Relaxed structures: Pnma SnS(100) on R3m BaTiO3(11-20)

4 cells of SnS(100) on 3 of BaTiO3(11-20), with [010] along [1-10-1]; the film is strained by +1.0% and −4.0% in the plane and +1.4% along its normal. The learned potential PET-MAD placed the film on the substrate, for up to three pairs of terminations. DFT then relaxed up to 6 Å on each side of the interface, with the rest of the substrate held and the rest of the film rigid, and the same atoms of each slab alone.

The interface (21 Ba, 63 O, 32 S, 32 Sn and 21 Ti atoms), relaxed in r2SCAN+rVV10:
169
Lattice="4.0016 0 0 0.046 16.9934 0 0 0 56" pbc="T T F"
O 1.975 4.232 7.257
O 1.99 9.896 7.257
O 2.006 15.561 7.257
Ba 3.998 5.642 8.289
Ba 4.013 11.307 8.289
Ba 4.028 16.971 8.289
O 3.96 2.667 8.432
O 3.976 8.331 8.432
O 3.991 13.996 8.432
Ti 2.004 3.031 8.512
Ti 2.02 8.695 8.512
Ti 2.035 14.36 8.512
O 1.957 1.244 9.773
O 1.973 6.909 9.773
O 1.988 12.573 9.773
O 1.97 4.158 9.923
O 1.986 9.822 9.923
O 2.001 15.487 9.923
Ti 2.058 0.079 11.23
O 3.941 5.612 11.234
Ti 2.073 5.744 11.23
O 3.956 11.277 11.234
Ti 2.089 11.408 11.23
O 3.971 16.941 11.234
Ba 4.006 2.823 11.287
Ba 4.021 8.488 11.287
Ba 4.037 14.152 11.287
O 1.961 1.338 12.652
O 1.969 4.17 12.687
O 1.977 7.002 12.652
O 1.984 9.834 12.687
O 1.992 12.666 12.652
O 2 15.499 12.687
O 3.941 2.771 14.083
Ti 2.047 2.886 14.083
Ba 4.014 5.661 14.083
O 3.957 8.436 14.083
Ti 2.062 8.551 14.083
Ba 4.03 11.325 14.083
O 3.972 14.1 14.083
Ti 2.077 14.215 14.083
Ba 4.045 16.99 14.083
O 1.961 1.338 15.514
O 1.969 4.17 15.478
O 1.977 7.002 15.514
O 1.984 9.834 15.478
O 1.992 12.666 15.514
O 2 15.499 15.478
Ti 2.039 0.054 16.909
Ba 4.007 2.829 16.909
O 3.949 5.604 16.909
Ti 2.054 5.718 16.909
Ba 4.022 8.493 16.909
O 3.964 11.268 16.909
Ti 2.07 11.383 16.909
Ba 4.037 14.157 16.909
O 3.979 16.933 16.909
O 1.961 1.338 18.305
O 1.969 4.17 18.34
O 1.977 7.002 18.305
O 1.984 9.834 18.34
O 1.992 12.666 18.305
O 2 15.499 18.34
O 3.941 2.771 19.736
Ti 2.047 2.886 19.736
Ba 4.014 5.661 19.736
O 3.957 8.436 19.736
Ti 2.062 8.551 19.736
Ba 4.03 11.325 19.736
O 3.972 14.1 19.736
Ti 2.077 14.215 19.736
Ba 4.045 16.99 19.736
O 1.966 4.167 21.122
O 1.983 9.82 21.099
O 1.997 15.494 21.108
O 1.958 1.349 21.219
O 1.978 6.995 21.208
O 1.992 12.672 21.197
Ba 4.022 8.468 22.503
Ba 4.034 14.137 22.524
Ti 2.059 0.058 22.624
Ba 4.008 2.785 22.55
O 3.935 5.587 22.593
Ti 2.078 5.705 22.582
O 3.954 11.256 22.565
Ti 2.093 11.392 22.586
O 3.96 16.934 22.6
O 1.989 9.771 23.835
O 1.972 4.119 23.913
O 1.994 15.456 23.877
O 1.937 1.225 24.102
O 1.96 6.887 24.067
O 1.983 12.522 24.063
Ti 2.046 8.634 25.201
Ti 2.041 2.97 25.304
O 3.955 8.342 25.316
O 3.985 13.996 25.302
Ti 2.037 14.273 25.253
O 3.925 2.664 25.388
Ba 3.996 5.644 25.566
Ba 4.006 11.319 25.654
Ba 4.022 16.9 25.678
O 1.975 9.855 26.51
O 1.954 4.223 26.587
O 1.997 15.431 26.565
Sn 1.989 13.527 28.489
Sn 1.971 8.98 28.659
Sn 1.959 0.704 28.915
S 3.968 6.41 28.925
Sn 1.965 4.58 28.956
S 3.974 10.737 28.951
S 3.99 15.122 29.032
S 3.96 2.347 29.311
S 1.983 12.925 31.021
S 1.949 0.052 31.355
S 1.971 8.733 31.439
Sn 3.983 11.168 31.504
Sn 3.971 6.99 31.603
S 1.96 4.456 31.739
Sn 3.995 15.293 31.674
Sn 3.96 2.774 31.981
Sn 1.953 1.704 34.459
Sn 1.965 5.952 34.459
Sn 1.976 10.201 34.459
Sn 1.988 14.449 34.459
S 3.968 4.244 34.814
S 3.98 8.492 34.814
S 3.991 12.741 34.814
S 4.003 16.989 34.814
S 1.963 2.119 37.058
S 1.974 6.367 37.058
S 1.986 10.615 37.058
S 1.997 14.864 37.058
Sn 3.964 3.829 37.412
Sn 3.976 8.077 37.412
Sn 3.987 12.325 37.412
Sn 3.999 16.574 37.412
Sn 1.961 0.535 40.118
Sn 1.972 4.783 40.118
Sn 1.984 9.031 40.118
Sn 1.995 13.28 40.118
S 3.958 2.241 40.48
S 3.969 6.489 40.48
S 3.981 10.738 40.48
S 3.992 14.986 40.48
S 1.952 0.118 42.712
S 1.963 4.366 42.712
S 1.975 8.614 42.712
S 1.986 12.863 42.712
Sn 3.964 2.659 43.075
Sn 3.975 6.907 43.075
Sn 3.987 11.155 43.075
Sn 3.998 15.404 43.075
Sn 1.963 1.799 45.831
Sn 1.975 6.048 45.831
Sn 1.986 10.296 45.831
Sn 1.998 14.544 45.831
S 3.964 0.066 46.175
S 3.975 4.314 46.175
S 3.987 8.562 46.175
S 3.998 12.811 46.175
S 1.966 2.199 48.389
S 1.977 6.447 48.389
S 1.989 10.695 48.389
S 2 14.944 48.389
Sn 3.967 3.954 48.745
Sn 3.978 8.203 48.745
Sn 3.99 12.451 48.745
Sn 4.001 16.7 48.745

The strained slab of Pnma SnS(100) alone (32 S and 32 Sn atoms), relaxed in r2SCAN+rVV10:
64
Lattice="4.0016 0 0 0.046 16.9934 0 0 0 33.6" pbc="T T F"
Sn 1.948 0.426 6.829
Sn 1.959 4.675 6.829
Sn 1.971 8.923 6.829
Sn 1.982 13.171 6.829
S 3.948 2.174 7.2
S 3.96 6.422 7.2
S 3.971 10.67 7.2
S 3.983 14.919 7.2
S 1.94 0.057 9.391
S 1.952 4.306 9.391
S 1.963 8.554 9.391
S 1.975 12.802 9.391
Sn 3.952 2.564 9.765
Sn 3.964 6.813 9.765
Sn 3.975 11.061 9.765
Sn 3.987 15.309 9.765
Sn 1.947 1.701 12.493
Sn 1.959 5.949 12.493
Sn 1.97 10.197 12.493
Sn 1.982 14.446 12.493
S 3.962 4.241 12.848
S 3.974 8.489 12.848
S 3.985 12.738 12.848
S 3.997 16.986 12.848
S 1.956 2.115 15.091
S 1.968 6.364 15.091
S 1.979 10.612 15.091
S 1.991 14.861 15.091
Sn 3.958 3.825 15.446
Sn 3.969 8.074 15.446
Sn 3.981 12.322 15.446
Sn 3.992 16.57 15.446
Sn 1.954 0.531 18.151
Sn 1.966 4.78 18.151
Sn 1.978 9.028 18.151
Sn 1.989 13.277 18.151
S 3.951 2.238 18.513
S 3.963 6.486 18.513
S 3.974 10.735 18.513
S 3.986 14.983 18.513
S 1.946 0.115 20.746
S 1.957 4.363 20.746
S 1.969 8.611 20.746
S 1.98 12.86 20.746
Sn 3.958 2.655 21.109
Sn 3.969 6.904 21.109
Sn 3.981 11.152 21.109
Sn 3.992 15.4 21.109
Sn 1.957 1.796 23.865
Sn 1.968 6.044 23.865
Sn 1.98 10.293 23.865
Sn 1.991 14.541 23.865
S 3.957 0.062 24.208
S 3.969 4.311 24.208
S 3.98 8.559 24.208
S 3.992 12.807 24.208
S 1.96 2.195 26.422
S 1.971 6.444 26.422
S 1.983 10.692 26.422
S 1.994 14.94 26.422
Sn 3.96 3.951 26.778
Sn 3.972 8.2 26.778
Sn 3.983 12.448 26.778
Sn 3.995 16.696 26.778
